Relaxed surfaces of LaSiO2N (C2/c)

Miller indices refer to the conventional cell with roughly a = 12.6 Å, b = 7.3 Å, c = 10.4 Å, beta = 113.2°. A slab's termination, or an adsorbate's site, needn't be the most stable one. Unless it was free, the lattice is the bulk crystal's, which may come from another functional.

A (10-1) slab (30 La, 30 N, 60 O and 30 Si atoms), relaxed in r2SCAN with the first 54 atoms held:
150
Lattice="7.3442 0 0 0 12.7903 0 0 0 39.7535" pbc="T T F"
O 6.658 3.54 15.919
O 4.358 9.935 15.919
O 0.475 6.334 16.082
O 3.197 12.729 16.082
N 1.43 1.939 16.257
Si 7.073 1.991 16.319
N 2.242 8.334 16.257
Si 3.944 8.387 16.319
La 5.6 5.584 16.68
La 5.416 11.979 16.68
O 2.967 4.827 17.243
O 0.705 11.222 17.243
O 6.639 1.427 17.8
O 4.377 7.822 17.8
La 1.928 0.67 18.363
La 1.744 7.065 18.363
Si 3.401 4.262 18.723
Si 0.271 10.658 18.723
N 5.103 4.315 18.786
N 5.914 10.71 18.786
O 6.869 6.315 18.96
O 4.147 12.711 18.96
O 2.986 2.714 19.123
O 0.686 9.109 19.123
La 5.508 2.049 19.877
N 2.619 5.247 19.877
Si 6.015 5.247 19.877
La 5.508 8.444 19.877
N 1.053 11.642 19.877
Si 5.002 11.642 19.877
O 0.686 1.385 20.631
O 2.986 7.78 20.631
O 6.869 4.178 20.793
O 4.147 10.573 20.793
Si 3.401 6.231 21.03
N 5.103 6.179 20.968
Si 0.271 12.626 21.03
N 5.914 12.574 20.968
La 1.744 3.428 21.391
La 1.928 9.823 21.391
O 4.377 2.671 21.954
O 6.639 9.066 21.954
O 2.967 5.667 22.511
O 0.705 12.062 22.511
La 5.6 4.91 23.074
La 5.416 11.305 23.074
Si 3.944 2.107 23.435
Si 7.073 8.502 23.435
N 2.242 2.16 23.497
N 1.43 8.555 23.497
O 0.475 4.16 23.672
O 3.197 10.555 23.672
O 4.358 0.558 23.834
O 6.658 6.953 23.834
O 1.006 2.88 7.985
O 2.666 9.275 7.985
La 2.003 4.687 9.017
La 1.669 11.082 9.017
Si 0.322 2.139 9.254
Si 3.35 8.535 9.254
N 5.976 2.083 9.393
N 5.04 8.478 9.393
O 0.777 0.564 9.6
O 4.115 4.209 9.638
O 2.895 6.959 9.6
O 6.902 10.604 9.638
Si 5.05 3.073 10.388
Si 5.966 9.468 10.388
La 5.321 6.339 10.538
La 5.695 12.734 10.538
N 1.066 3.055 10.555
N 2.606 9.45 10.555
O 0.659 5.621 11.058
O 3.014 12.017 11.058
O 4.196 2.011 11.349
O 6.82 8.406 11.349
N 5.906 4.042 11.516
N 5.11 10.437 11.516
Si 0.25 4.105 11.612
Si 3.422 10.5 11.612
La 2.009 1.265 11.921
La 1.663 7.66 11.921
O 6.678 0.557 12.528
O 4.339 6.952 12.528
O 0.649 3.671 13.139
O 3.023 10.066 13.139
La 5.417 2.843 13.639
La 5.6 9.238 13.639
Si 7.098 0.018 14.028
Si 3.919 6.413 14.028
N 1.449 0.074 14.068
N 2.223 6.469 14.068
O 3.204 2.076 14.244
O 0.468 8.471 14.244
O 4.348 4.868 14.414
O 6.668 11.263 14.414
Si 2.35 1.012 15.163
N 6.299 1.008 15.157
La 1.82 4.204 15.172
Si 1.322 7.408 15.163
N 4.717 7.403 15.157
La 1.852 10.599 15.172
Si 1.322 3.086 24.591
N 4.717 3.091 24.596
La 1.82 6.29 24.582
Si 2.35 9.481 24.591
N 6.299 9.486 24.596
La 1.852 12.685 24.582
O 4.348 5.626 25.34
O 6.668 12.021 25.34
O 0.468 2.023 25.51
O 3.204 8.418 25.51
N 2.223 4.025 25.685
Si 3.919 4.081 25.726
N 1.449 10.42 25.685
Si 7.098 10.476 25.726
La 5.6 1.256 26.114
La 5.417 7.651 26.114
O 3.023 0.427 26.615
O 0.649 6.822 26.615
O 4.339 3.542 27.225
O 6.678 9.937 27.225
La 1.663 2.834 27.833
La 2.009 9.229 27.833
Si 0.25 6.389 28.142
Si 3.422 12.784 28.142
N 5.11 0.057 28.238
N 5.906 6.452 28.238
O 6.82 2.087 28.404
O 4.196 8.482 28.404
O 0.659 4.872 28.696
O 3.014 11.267 28.696
N 2.606 1.044 29.199
La 5.321 4.155 29.215
N 1.066 7.439 29.199
La 5.695 10.55 29.215
Si 5.966 1.026 29.365
Si 5.05 7.421 29.365
O 4.115 6.285 30.116
O 6.902 12.68 30.116
O 2.895 3.535 30.153
O 0.777 9.93 30.153
N 5.04 2.016 30.361
N 5.976 8.411 30.361
Si 3.35 1.959 30.499
Si 0.322 8.354 30.499
La 2.003 5.806 30.737
La 1.669 12.202 30.737
O 2.666 1.219 31.768
O 1.006 7.614 31.768
